Relaxed structures from a DFT study of the aqueous equilibrium [Zn(H2O)6]²⁺ + C3H3NS ⇌ [Zn(C3H3NS)(H2O)5]²⁺ + H2O; ligand, in any protonation state: thiazole

They can include metastable forms and fragments. Learned potentials proposed many of the starting structures.

A dissolved species (3 C, 13 H, 1 N, 5 O, 1 S and 1 Zn atoms, charge +2, singlet), relaxed in B3LYP-D4 in a continuum of water:
24
pbc="F F F"
Zn -0.613 0.234 -0.079
C 3.478 -1.061 0.263
C 2.43 -0.193 0.143
N 1.192 -0.798 0.107
C 1.281 -2.108 0.197
S 2.885 -2.675 0.328
H 4.543 -0.84 0.315
H 2.502 0.892 0.079
H 0.423 -2.781 0.189
O -2.492 1.267 -0.271
O 0.19 1.636 -1.499
O -1.276 -0.968 -1.733
O -0.138 1.574 1.539
O -1.621 -1.086 1.289
H -0.08 1.458 -2.415
H -1.036 -1.908 -1.701
H -2.574 -1.185 1.135
H -2.413 2.18 -0.593
H 0.793 1.835 1.627
H -2.237 -0.952 -1.87
H -0.048 2.563 -1.338
H -0.637 2.406 1.524
H -3.013 1.328 0.547
H -1.538 -0.819 2.219

A dissolved species (3 C, 11 H, 1 N, 4 O, 1 S and 1 Zn atoms, charge +2, singlet), relaxed in B3LYP-D4 in a continuum of water:
21
pbc="F F F"
Zn -0.707 0.135 -0.25
C 3.234 -0.983 0.86
C 2.022 -1.078 0.237
N 1.171 -0.023 0.499
C 1.715 0.867 1.307
S 3.297 0.462 1.792
H 4.074 -1.674 0.818
H 1.697 -1.885 -0.417
H 1.212 1.775 1.64
O -1.012 -0.045 -2.273
O -0.609 2.253 -0.468
O -1.087 -1.961 -0.13
O -2.261 0.476 1.052
H -1.528 -0.808 -2.582
H -0.885 -2.357 0.734
H -2.741 1.317 0.967
H -1.404 2.676 -0.833
H -1.383 0.733 -2.723
H 0.128 2.578 -1.01
H -1.996 -2.236 -0.334
H -2.936 -0.219 1.113

A dissolved species (3 C, 13 H, 1 N, 5 O, 1 S and 1 Zn atoms, charge +2, singlet), relaxed in B3LYP-D4 in a continuum of water:
24
pbc="F F F"
Zn -0.347 -0.545 0.133
C 1.627 3.247 -0.403
C 0.941 2.257 0.241
N 0.673 1.152 -0.539
C 1.143 1.286 -1.761
S 1.94 2.771 -2.027
H 1.957 4.21 -0.015
H 0.605 2.276 1.276
H 1.039 0.529 -2.538
O -2.249 0.277 -0.418
O -1.413 -2.298 0.789
O -0.659 0.216 2.116
O -0.198 -1.547 -1.765
O 1.496 -1.475 0.742
H -1.594 0.305 2.362
H -2.951 -0.376 -0.572
H 0.44 -2.279 -1.777
H 2.173 -0.862 1.073
H -1.109 -3.13 0.391
H -0.257 -0.318 2.821
H 1.408 -2.158 1.427
H -2.237 0.836 -1.213
H -1.031 -1.925 -2.09
H -1.395 -2.448 1.748

A dissolved species (3 C, 11 H, 1 N, 4 O, 1 S and 1 Zn atoms, charge +2, singlet), relaxed in B3LYP-D4 in a continuum of water:
21
pbc="F F F"
Zn -0.707 0.047 -0.294
C 3.42 -0.283 0.634
C 2.311 -0.032 -0.121
N 1.119 -0.241 0.544
C 1.306 -0.643 1.786
S 2.949 -0.788 2.21
H 4.468 -0.199 0.35
H 2.3 0.302 -1.157
H 0.496 -0.865 2.483
O -1.121 -0.629 -2.186
O -0.131 1.878 -1.226
O -1.515 -1.799 0.406
O -2.097 1.057 0.838
H -1.779 -1.339 -2.273
H -2.463 -1.927 0.24
H -2.369 1.932 0.514
H -0.845 2.379 -1.653
H -1.345 0.033 -2.861
H 0.313 2.509 -0.637
H -1.395 -1.969 1.355
H -2.916 0.578 1.049

A dissolved species with 12 outer waters (3 C, 37 H, 1 N, 17 O, 1 S and 1 Zn atoms, charge +2, singlet), relaxed in B3LYP-D4 in a continuum of water:
60
pbc="F F F"
Zn 0.331 0.046 -0.241
C 4.453 -0.201 -1.569
C 3.116 0.076 -1.636
N 2.42 -0.199 -0.481
C 3.199 -0.679 0.461
S 4.836 -0.822 -0.01
H 5.214 -0.074 -2.337
H 2.592 0.481 -2.499
H 2.851 -0.967 1.453
O -1.82 0.29 -0.085
O 0.413 1.966 -1.274
O 0.035 -0.945 -2.157
O 0.584 1.062 1.636
O 0.18 -1.818 0.768
H 0.393 1.821 -2.255
H 0.551 -1.793 -2.188
H -0.389 -2.514 0.363
H -2.054 1.222 -0.298
H 1.446 1.549 1.745
H -0.91 -1.226 -2.227
H -0.39 2.496 -1.055
H -0.125 1.712 1.856
H -2.16 0.15 0.836
H -0.073 -1.727 1.714
O -1.589 2.641 2.289
H -2.126 1.846 2.518
H -1.593 3.212 3.071
O 0.469 1.145 -3.866
H 0.304 0.274 -3.433
H -0.32 1.32 -4.401
O -2.572 -1.665 -1.863
H -3.341 -1.54 -2.468
H -2.574 -0.925 -1.216
O 2.736 3.33 -0.681
H 1.889 2.887 -0.928
H 2.562 4.28 -0.765
O -1.228 -3.684 -0.656
H -1.866 -3.086 -1.119
H -1.746 -4.41 -0.28
O 1.186 -3.392 -1.998
H 0.369 -3.718 -1.559
H 1.252 -3.897 -2.822
O -2.64 0.124 2.508
H -1.908 -0.368 2.959
H -3.474 -0.261 2.816
O 2.867 2.462 1.889
H 3.649 1.898 1.99
H 2.92 2.82 0.966
O 0.744 -1.789 5.707
H 1.493 -2.394 5.593
H 1.092 -1.076 6.267
O -1.927 3.032 -0.371
H -2.572 3.679 -0.693
H -1.89 3.12 0.611
O -4.683 -1.427 -3.612
H -5.546 -1.317 -3.181
H -4.612 -0.666 -4.211
O -0.311 -0.957 3.305
H 0.192 -0.189 2.954
H 0.1 -1.218 4.162
